Relaxed structures from a DFT study of an O vacancy near the interface of nitrided SiO2 on the polar faces of 4H-SiC

They can include metastable forms and reference structures, such as a clean host or a free molecule. Learned potentials proposed many of the starting structures, and made any amorphous part.

A periodic cell (C166H6N26O123Si244), relaxed in HSE06:
565
Lattice="10.6704 11.089 0 -11.524 11.089 0 -0.4669 -0.38 26.8402" pbc="T T T"
C -3.534 11.787 0.563
C 7.564 11.785 0.56
C 3.288 7.29 0.709
C 0.205 7.942 0.696
C -9.492 13.147 0.732
C 1.606 13.148 0.729
C 2.861 18.378 0.702
C -0.222 19.03 0.69
C -0.967 2.936 0.821
C -4.762 6.516 0.764
C -1.394 14.026 0.821
C -5.188 17.604 0.772
C 1.215 5.057 0.887
N -2.723 8.785 0.913
N 8.374 8.784 0.913
N -5.691 9.565 0.895
N 5.406 9.564 0.896
N -0.552 10.968 0.922
N 10.546 10.967 0.922
N 4.581 12.464 0.95
C 0.788 16.146 0.885
N -1.849 5.821 1.032
N -8.646 10.247 0.965
N 2.451 10.247 0.966
N -6.516 12.464 0.952
N -4.428 14.695 0.997
N 6.67 14.695 0.996
N -7.329 15.372 1.001
N 3.768 15.371 0.997
N -2.277 16.91 1.033
Si -6.072 7.853 1.304
Si 5.026 7.853 1.309
Si -1.051 9.285 1.316
Si -3.993 10.005 1.278
Si 7.104 10.005 1.278
Si -1.793 12.221 1.329
Si 9.304 12.22 1.329
Si 1.565 19.636 1.346
Si -1.477 20.373 1.315
Si 0.766 3.33 1.445
Si 2.946 5.516 1.447
Si -3.052 7.075 1.422
Si 1.992 8.548 1.352
Si -6.958 10.757 1.387
Si 4.14 10.756 1.388
Si -9.946 11.411 1.38
Si 1.152 11.412 1.379
Si -4.841 12.99 1.372
Si 6.257 12.989 1.37
Si -7.763 13.676 1.387
Si 3.335 13.676 1.385
Si 0.339 14.419 1.443
Si 2.519 16.604 1.443
Si -3.478 18.163 1.425
Si -2.321 4.134 1.454
Si -0.161 6.247 1.487
Si -2.748 15.223 1.455
Si -5.681 15.865 1.46
Si 5.416 15.865 1.455
Si -0.588 17.336 1.484
C -6.105 7.772 3.215
C 4.992 7.773 3.219
C 1.991 8.496 3.246
C -0.971 9.237 3.226
C -3.968 10.029 3.203
C 7.129 10.028 3.203
C -1.84 12.221 3.23
C 9.257 12.221 3.23
C 1.565 19.584 3.242
C -1.398 20.326 3.225
C 0.747 3.332 3.31
C -2.266 4.086 3.318
C 2.882 5.564 3.313
C -0.12 6.287 3.336
C -3.12 7.056 3.294
C -6.956 10.732 3.27
C 4.142 10.732 3.27
C -9.945 11.467 3.267
C 1.152 11.467 3.266
C -4.813 12.944 3.26
C 6.285 12.943 3.259
C -7.811 13.679 3.278
C 3.287 13.679 3.276
C 0.32 14.421 3.308
C -2.693 15.175 3.318
C -5.668 15.917 3.322
C 5.429 15.917 3.318
C 2.456 16.653 3.309
C -0.547 17.376 3.334
C -3.547 18.145 3.297
Si 0.3 1.604 3.898
Si 2.454 3.829 3.927
Si -0.55 4.56 3.936
Si -3.541 5.328 3.935
Si 4.583 6.063 3.921
Si 1.59 6.787 3.923
Si -1.409 7.538 3.918
Si -4.4 8.298 3.873
Si 6.698 8.298 3.876
Si -7.389 9.005 3.877
Si 3.708 9.005 3.88
Si 0.721 9.738 3.886
Si -2.259 10.485 3.859
Si 8.838 10.485 3.859
Si -5.248 11.229 3.893
Si 5.85 11.229 3.894
Si -8.237 11.958 3.907
Si 2.86 11.958 3.906
Si -0.127 12.693 3.898
Si -3.117 13.44 3.904
Si 7.98 13.44 3.903
Si -6.097 14.178 3.913
Si 5 14.178 3.911
Si 2.027 14.918 3.925
Si -0.976 15.649 3.935
Si -3.967 16.417 3.937
Si 4.156 17.152 3.918
Si 1.163 17.875 3.92
Si -1.835 18.627 3.918
Si 0.295 20.826 3.885
C 0.3 1.607 5.787
C 2.448 3.835 5.808
C -0.549 4.569 5.812
C -3.541 5.325 5.813
C 4.58 6.064 5.806
C 1.588 6.791 5.81
C -1.41 7.537 5.802
C -4.404 8.283 5.779
C 6.694 8.283 5.781
C -7.388 9.004 5.782
C 3.71 9.004 5.785
C 0.727 9.736 5.782
C -2.262 10.479 5.763
C 8.835 10.48 5.763
C -5.249 11.227 5.791
C 5.849 11.227 5.792
C -8.234 11.963 5.798
C 2.863 11.962 5.798
C -0.127 12.696 5.787
C -3.112 13.439 5.794
C 7.985 13.439 5.793
C -6.091 14.183 5.8
C 5.006 14.182 5.798
C 2.021 14.923 5.806
C -0.975 15.658 5.811
C -3.967 16.414 5.814
C 4.153 17.152 5.803
C 1.16 17.88 5.807
C -1.837 18.627 5.802
C 0.299 20.825 5.781
Si 0.736 3.335 6.414
Si -2.264 4.084 6.411
Si 2.877 5.563 6.423
Si -0.128 6.304 6.416
Si -3.119 7.05 6.423
Si -6.103 7.784 6.423
Si 4.994 7.784 6.426
Si 2.007 8.513 6.429
Si -0.98 9.258 6.416
Si -3.969 9.998 6.411
Si 7.129 9.999 6.413
Si -6.956 10.729 6.418
Si 4.141 10.729 6.42
Si -9.943 11.459 6.403
Si 1.154 11.459 6.404
Si -1.834 12.198 6.398
Si 9.263 12.198 6.399
Si -4.817 12.948 6.423
Si 6.28 12.948 6.423
Si -7.796 13.69 6.419
Si 3.301 13.689 6.417
Si 0.31 14.424 6.413
Si -2.691 15.173 6.412
Si -5.672 15.913 6.429
Si 5.425 15.913 6.426
Si 2.449 16.652 6.42
Si -0.555 17.393 6.414
Si -3.546 18.14 6.425
Si 1.58 19.602 6.427
Si -1.407 20.347 6.416
C -1.408 1.105 8.276
C 0.737 3.338 8.294
C -2.27 4.09 8.282
C -5.25 4.822 8.313
C 2.881 5.564 8.301
C -0.132 6.31 8.29
C -3.116 7.046 8.314
C -6.105 7.779 8.312
C 4.993 7.779 8.317
C -9.092 8.513 8.323
C 2.006 8.513 8.326
C -0.978 9.261 8.309
C -3.97 9.995 8.304
C 7.127 9.996 8.306
C -6.958 10.728 8.313
C 4.139 10.728 8.316
C -9.939 11.455 8.281
C 1.158 11.454 8.283
C -1.834 12.192 8.275
C -4.818 12.952 8.31
C 6.279 12.952 8.311
C -7.789 13.695 8.296
C 3.307 13.694 8.294
C 0.311 14.427 8.293
C -2.697 15.178 8.283
C -5.675 15.913 8.316
C 2.451 16.652 8.297
C -0.561 17.399 8.289
C -3.544 18.136 8.316
C -1.406 20.351 8.308
Si -1.004 2.839 8.865
Si -3.966 3.594 8.937
Si 1.166 5.098 8.891
Si -1.829 5.806 8.933
Si -4.825 6.548 8.944
Si -2.685 8.773 8.939
Si -5.677 9.496 8.947
Si 5.421 9.496 8.95
Si -11.64 10.986 8.934
Si -0.542 10.984 8.935
Si -3.537 11.719 8.934
Si 7.56 11.719 8.935
Si -6.526 12.456 8.941
Si 4.57 12.457 8.941
Si -9.487 13.169 8.888
Si 1.609 13.168 8.888
Si -1.429 13.926 8.863
Si -4.394 14.683 8.937
Si 3.717 15.417 8.95
Si 0.737 16.186 8.889
Si -2.257 16.896 8.932
Si -5.251 17.637 8.95
Si -0.136 19.113 8.95
Si -3.112 19.862 8.943
Si -7.809 7.281 8.956
Si 3.289 7.281 8.961
Si 0.292 8.023 8.953
Si -8.667 10.237 8.954
Si 2.43 10.237 8.957
Si -7.376 15.418 8.956
C -1.011 2.838 10.712
C -9.475 13.16 10.746
C 1.62 13.158 10.748
C -1.435 13.923 10.709
C 0.737 16.2 10.75
C -3.959 3.6 10.829
C 1.169 5.111 10.75
C -1.824 5.803 10.832
C -4.822 6.546 10.838
C -2.683 8.781 10.831
C -5.684 9.485 10.845
C 5.414 9.486 10.849
C -11.631 10.997 10.837
C -0.534 10.993 10.839
C -3.535 11.724 10.829
C 7.562 11.725 10.831
C -6.531 12.456 10.834
C 4.565 12.458 10.835
C -4.386 14.687 10.829
C -2.255 16.891 10.83
C -5.247 17.637 10.846
C -3.109 19.87 10.836
C -7.818 7.273 10.86
C 3.281 7.273 10.866
C 0.28 8.019 10.859
C -8.674 10.232 10.863
C 2.423 10.232 10.868
C -7.369 15.422 10.867
C 3.719 15.421 10.857
C -0.15 19.11 10.855
Si 0.734 3.338 11.14
Si 0.306 14.425 11.141
Si -1.387 1.148 11.432
Si -2.231 4.067 11.434
Si -3.106 7.05 11.432
Si -1.814 12.234 11.431
Si -4.824 12.963 11.437
Si 6.273 12.965 11.439
Si -2.658 15.15 11.424
Si -3.533 18.138 11.442
Si -5.232 4.825 11.477
Si 2.847 5.544 11.493
Si -0.119 6.278 11.487
Si -6.112 7.753 11.49
Si 4.986 7.754 11.497
Si -9.115 8.499 11.48
Si 1.984 8.498 11.486
Si -0.98 9.282 11.473
Si -3.978 10.001 11.451
Si 7.119 10.002 11.454
Si -6.958 10.727 11.461
Si 4.14 10.729 11.462
Si -9.932 11.489 11.499
Si 1.162 11.488 11.504
Si -7.817 13.693 11.463
Si 3.277 13.693 11.463
Si -5.647 15.916 11.493
Si 2.416 16.634 11.488
Si -0.553 17.37 11.481
Si -1.405 20.375 11.472
C 0.736 3.334 12.863
C 0.311 14.42 12.867
C -1.369 1.178 13.328
C -2.193 4.054 13.35
C -3.098 7.062 13.295
C -3.989 10.012 13.335
C 7.109 10.013 13.339
C -1.796 12.261 13.329
C -4.841 12.975 13.305
C 6.256 12.978 13.306
C -2.615 15.128 13.327
C -3.521 18.152 13.311
C -5.193 4.836 13.391
C 2.829 5.505 13.429
C -0.127 6.255 13.439
C -6.13 7.722 13.408
C 4.969 7.725 13.418
C -9.136 8.489 13.36
C 1.965 8.489 13.37
C -0.987 9.315 13.38
C -6.963 10.711 13.352
C 4.136 10.717 13.352
C -7.832 13.708 13.37
C 3.258 13.709 13.373
C -5.592 15.929 13.42
C 2.392 16.599 13.424
C -0.567 17.347 13.429
C -1.409 20.414 13.378
C -9.929 11.515 13.483
C 1.162 11.514 13.495
Si 0.359 1.846 13.885
Si -2.69 2.364 13.917
Si 2.212 3.74 13.88
Si -0.372 4.386 13.89
Si -3.432 5.335 13.917
Si -7.42 8.978 13.923
Si 3.681 8.987 13.927
Si -2.296 10.556 13.938
Si 8.803 10.563 13.936
Si -5.27 11.251 13.94
Si 5.828 11.256 13.942
Si -0.075 12.937 13.891
Si -3.117 13.445 13.912
Si 1.781 14.838 13.883
Si -0.81 15.479 13.87
Si -3.805 16.421 13.947
Si -1.42 7.585 13.951
Si -4.4 8.266 13.962
Si 6.7 8.267 13.972
Si -8.187 11.983 14.002
Si 2.907 11.984 14.005
Si -6.097 14.221 13.991
Si 4.994 14.222 13.988
Si -1.847 18.69 13.957
Si -6.549 5.965 14.051
Si 4.558 5.964 14.059
Si 1.567 6.736 14.081
Si 0.713 9.748 14.064
Si -10.375 9.756 14.059
Si 1.125 17.828 14.072
C 0.734 3.303 15.175
C 0.286 14.42 15.183
H -4.386 8.262 15.442
O -3.136 5.457 15.528
H 6.714 8.262 15.452
O -7.625 8.906 15.54
O 3.477 8.948 15.547
O -3.317 16.498 15.53
O -2.706 2.199 15.556
O -2.547 10.744 15.571
O 8.551 10.75 15.57
O -7.879 12.063 15.625
O 3.217 12.067 15.627
O -3.132 13.283 15.553
O 4.544 5.675 15.698
N -1.592 7.779 15.662
N -5.222 11.505 15.682
N 5.876 11.51 15.684
N -6.146 14.195 15.75
N 4.948 14.2 15.748
O 4.114 16.764 15.691
N -1.993 18.906 15.667
N 0.725 9.434 15.807
N 1.138 17.888 15.842
N 0.324 20.552 15.805
N 1.629 6.804 15.86
Si -3.601 11.849 16.182
Si 7.498 11.855 16.183
H 0.717 3.275 16.263
Si -8.988 8.422 16.281
Si 2.119 8.449 16.28
Si -6.464 12.558 16.287
Si 4.634 12.564 16.287
H 0.275 14.393 16.273
Si -2.106 6.323 16.423
Si -2.321 17.397 16.461
O -0.735 5.45 16.694
Si -0.624 8.778 16.691
Si -6.493 15.588 16.729
Si 4.583 15.589 16.731
Si -1.037 19.928 16.686
Si 0.019 17.357 17.115
Si 0.609 6.265 17.175
O -4.975 5.182 17.705
O -2.872 6.771 17.743
O 0.027 7.69 17.718
O -5.344 16.28 17.65
O -0.394 18.84 17.719
O -8.5 8.418 17.797
O 2.563 8.468 17.808
O -1.333 9.689 17.824
O -3.606 11.962 17.761
O 7.496 11.971 17.761
O 3.5 15.02 17.839
O -3.178 17.777 17.762
O -1.743 20.848 17.812
O -6.606 12.608 17.903
O 4.487 12.612 17.902
O -7.556 15.033 17.861
Si -4.215 6.348 18.52
Si -4.571 17.425 18.484
O 1.157 5.663 18.602
O 6.072 7.69 18.641
O 0.575 16.725 18.551
O -5.129 7.672 18.7
O 0.286 0.696 18.846
O -0.095 11.706 18.803
Si -7.503 13.676 18.759
Si 3.582 13.676 18.754
O -8.986 13.075 18.956
O 2.107 13.065 18.972
Si -1.066 10.468 19.21
Si 10.022 10.508 19.218
Si -8.637 8.845 19.329
O -5.045 10.331 19.314
O 6.045 10.338 19.297
O -9.043 10.411 19.348
Si -3.888 11.471 19.264
Si 7.202 11.479 19.26
Si 2.498 8.847 19.357
O 2.131 10.418 19.45
Si -9.785 11.834 19.565
Si 1.323 11.815 19.582
Si -5.565 8.839 19.735
Si 5.588 8.821 19.698
O -2.495 10.87 19.773
O 8.581 10.858 19.782
O -3.644 5.806 19.923
O 3.997 8.713 19.927
O -4.094 16.874 19.919
Si 0.691 6.378 20.025
O -7.156 8.787 19.964
Si 0.214 17.461 19.995
O -0.946 6.211 20.125
O 1.456 7.83 20.084
O -4.111 12.811 20.134
O 6.983 12.818 20.13
O -1.418 17.324 20.142
O 1.003 18.901 20.051
O -6.893 13.868 20.233
O 4.205 13.887 20.22
O -0.37 9.814 20.559
O -0.796 20.928 20.555
Si -2.284 5.508 20.747
O -2.167 3.88 20.849
Si -2.738 16.593 20.756
O -2.598 14.966 20.854
O -4.902 8.459 21.149
O 6.256 8.454 21.114
O -10.069 11.957 21.168
O 0.971 11.969 21.169
Si -3.178 2.702 21.331
Si -3.604 13.783 21.335
O 1.192 5.666 21.397
O 0.738 16.754 21.368
Si 4.708 13.702 21.74
Si -10.875 10.695 21.825
Si 0.207 10.683 21.828
Si -6.39 13.693 21.753
O -4.971 14.461 21.9
O 6.126 14.471 21.892
O -2.527 6.103 22.219
O -3.484 10.405 22.152
O 7.632 10.405 22.165
O -6.081 12.157 22.183
O 5.019 12.165 22.164
O -2.984 17.182 22.227
O -2.457 1.83 22.492
Si -4.486 9.2 22.504
Si 6.624 9.197 22.483
O -2.877 12.911 22.492
O -0.557 0.079 22.763
O -9.838 9.922 22.802
O 1.266 9.929 22.796
O -1.001 11.13 22.777
O -7.524 14.207 22.765
O 3.57 14.205 22.753
Si 1.293 5.774 23.001
Si -2.556 11.407 23
Si 8.555 11.419 23.001
Si 0.853 16.862 22.974
O 5.33 9.807 23.223
O -5.758 9.813 23.279
O -3.75 8.143 23.429
O 7.33 8.141 23.434
O 1.895 17.999 23.449
O 1.84 4.361 23.526
Si -3.363 6.592 23.49
O 2.336 6.912 23.465
Si 4.87 11.316 23.532
O 1.413 15.452 23.497
Si -3.805 17.68 23.501
Si -6.234 11.321 23.559
O -4.697 5.698 23.686
O -5.135 16.782 23.698
O -0.527 17.186 23.743
O -0.092 6.104 23.755
O -7.794 11.293 23.89
O 3.313 11.297 23.879
Si 3.186 3.659 24.039
Si 2.756 14.753 24.023
Si -9.066 10.356 24.165
Si 2.04 10.364 24.158
O -2.915 11.096 24.565
O 8.212 11.105 24.569
O -6.526 7.313 24.669
O 4.578 7.317 24.695
O 4.185 4.684 24.79
Si -5.812 5.865 24.832
Si 5.281 5.863 24.848
O -2.454 6.529 24.804
Si -8.121 7.514 24.788
Si 2.983 7.524 24.802
O 5.73 11.931 24.781
O -5.385 11.955 24.804
O 3.762 15.774 24.771
O -2.884 17.621 24.807
O -8.553 9.044 24.929
O 2.553 9.056 24.928
Si -0.971 6.043 25.111
O -10.012 11.227 25.134
O 1.094 11.234 25.128
O -8.879 13.627 25.072
O 2.213 13.639 25.063
Si -1.399 17.132 25.104
O -0.048 2.166 25.234
O -0.476 13.254 25.233
O -2.819 2.357 25.369
O -3.244 13.443 25.367
O -1.122 4.467 25.491
Si -3.919 11.947 25.525
Si 7.187 11.943 25.52
O -1.55 15.556 25.489
Si 1.429 1.655 25.694
Si 1.004 12.75 25.69
Si -1.361 2.908 25.845
Si -1.787 13.997 25.844
O 2.538 6.72 26.146
O -0.3 7.136 26.144
O 2.117 17.798 26.138
O -0.725 18.222 26.138
O -5.003 5.88 26.222
O -5.426 16.963 26.233
H 0.788 4.683 26.638
H 0.359 15.772 26.636
